Relaxed structures from a DFT study of an interstitial O2 molecule in amorphous InGaZnO4 (cooled at 3 K/ps)

They can include metastable forms and reference structures, such as a clean host or a free molecule. Learned potentials proposed many of the starting structures, and made any amorphous part.

A periodic cell (Ga24In24O98Zn24, charge -2), relaxed in HSE06:
170
Lattice="12.7998 0 0 0 12.7998 0 0 0 12.7998" pbc="T T T"
O 7.074 11.486 0.086
In 1.669 2.647 0.176
O 1.677 11.834 0.314
O 4.371 6.459 0.401
O 6.394 8.793 0.394
O 9.705 10.448 0.586
O 11.598 12.304 0.678
O 4.449 3.407 0.828
O 1.933 4.717 0.874
In 10.014 6.114 0.884
O 11.148 7.79 0.881
Ga 3.563 8.059 0.927
O 12.623 2.002 1.088
O 1.742 8.069 1.068
O 4.581 10.859 1.141
O 9.112 4.171 1.227
In 3.336 12.573 1.249
O 11.775 4.895 1.319
O 5.258 0.628 1.444
O 7.955 6.491 1.366
O 12.703 9.799 1.46
Ga 0.298 11.581 1.466
Ga 4.015 5.048 1.584
Zn 9.597 12.275 1.609
O 2.457 1.58 1.791
Ga 6.239 11.859 1.762
In 10.848 3.079 1.859
Ga 5.335 2.351 2.075
Ga 7.541 4.822 2.182
Ga 0.628 5.122 2.184
O 7.095 2.894 2.29
In 10.73 9.344 2.282
O 10.097 1.204 2.369
Zn 6.432 8.678 2.434
O 7.795 12.643 2.524
O 5.692 5.265 2.553
O 4.374 8.289 2.594
Ga 0.869 8.581 2.67
O 8.259 9.303 2.675
In 0.877 1.518 3.116
O 0.507 6.71 3.059
O 3.15 5.341 3.207
O 6.154 10.669 3.212
O 10.215 11.165 3.219
O 0.372 12.176 3.21
O 9.169 8.339 3.253
O 0.63 3.714 3.397
O 3.202 12.059 3.435
In 4.103 10.196 3.514
In 8.441 1.74 3.587
O 4.608 2.641 3.725
O 12.121 8.837 3.838
O 2.024 9.523 3.848
O 10.14 3.237 4.041
O 7.929 5.073 3.994
In 8.178 11.135 3.951
In 4.645 6.574 4.087
Zn 2.656 3.7 4.171
Zn 3.941 0.859 4.32
Zn 6.17 3.919 4.279
Zn 8.286 7.013 4.347
In 11.136 12.622 4.333
O 10.455 6.293 4.412
Ga 12.031 7.087 4.407
O 6.383 7.788 4.389
O 12.3 1.423 4.683
O 2.263 1.807 4.733
Zn 12.001 3.263 4.819
O 9.102 0.158 5.018
In 1.398 11.399 5.011
O 7.18 2.461 5.118
In 9.519 4.703 5.379
O 5.362 5.177 5.532
Zn 1.863 8.383 5.519
O 5.371 0.116 5.563
O 8.033 9.967 5.58
O 4.57 10.118 5.631
O 3.446 7.338 5.748
O 0.443 7.059 5.816
O 12.173 11.642 5.93
O 2.2 4.214 6.1
In 6.264 9.016 6.102
O 12.048 4.509 6.235
Ga 5.96 1.711 6.282
O 8.465 6.42 6.306
O 2.687 12.43 6.413
Ga 0.866 5.402 6.451
O 1.358 9.918 6.577
Ga 4.385 11.71 6.562
Zn 4.093 4.311 6.673
Zn 8.656 0.553 6.828
In 2.283 1.77 6.818
O 4.351 2.429 6.838
Zn 6.645 5.917 6.778
Zn 12.178 9.884 7.018
Ga 8.936 10.053 7.166
O 10.407 9.028 7.253
O 9.569 4.024 7.462
Zn 9.753 7.212 7.535
Ga 3.913 7.313 7.499
O 5.736 7.562 7.532
O 7.177 1.518 7.64
Zn 12.046 12.765 7.562
O 0.527 1.322 7.849
O 8.574 11.682 7.852
O 7.435 9.379 8.047
O 10.195 1.006 8.115
Zn 11.573 4.789 8.101
O 3.864 5.565 8.176
O 0.747 5.641 8.321
O 4.957 11.251 8.27
O 6.428 4.775 8.361
Zn 1.884 9.913 8.511
Ga 9.947 2.682 8.698
Zn 8.264 4.822 8.746
O 3.097 8.329 8.786
O 0.102 9.076 8.814
O 11.419 11.362 8.791
O 2.361 2.893 8.932
O 11 6.438 8.861
Zn 6.804 11.063 9.001
Zn 2.243 4.84 9.111
O 8.522 6.717 9.123
O 4.631 0.929 9.405
Zn 12.791 7.212 9.37
O 11.494 3.343 9.473
In 6.931 8.014 9.524
In 6.652 1.901 9.554
Ga 5.101 5.188 9.597
In 9.609 12.274 9.584
In 0.492 2.233 9.716
Ga 4.056 12 9.725
O 2.335 11.389 9.757
O 8.535 3.092 9.874
Ga 11.526 9.799 9.859
Ga 3.62 2.256 10.123
O 7.436 12.643 10.063
O 5.087 3.415 10.22
O 5.507 6.812 10.483
Ga 9.869 6.92 10.481
O 9.735 10.362 10.639
O 3.218 5.428 10.684
In 3.336 7.525 10.684
O 6.522 9.781 10.677
O 11.282 8.116 10.8
O 0.135 0.824 11.153
O 1.147 7.222 11.166
Zn 1.142 11.902 11.219
O 0.664 3.792 11.329
O 4.888 11.829 11.382
O 10.225 0.083 11.471
Zn 11.58 4.137 11.451
O 8.338 7.683 11.469
O 12.434 10.435 11.458
O 2.859 1.691 11.626
O 10.095 5.4 11.589
Ga 6.531 12.755 11.686
O 6.765 1.796 11.755
Zn 1.641 5.452 11.895
In 8.666 3.552 11.997
O 6.955 4.718 12.043
Zn 5.591 3.361 12.141
O 3.79 8.954 12.08
In 8.186 9.654 12.147
Ga 10.801 11.205 12.089
O 10.558 2.675 12.335
Ga 5.262 10.126 12.255
Ga 11.592 1.103 12.416
In 12.761 8.446 12.469
In 6.583 6.733 12.553
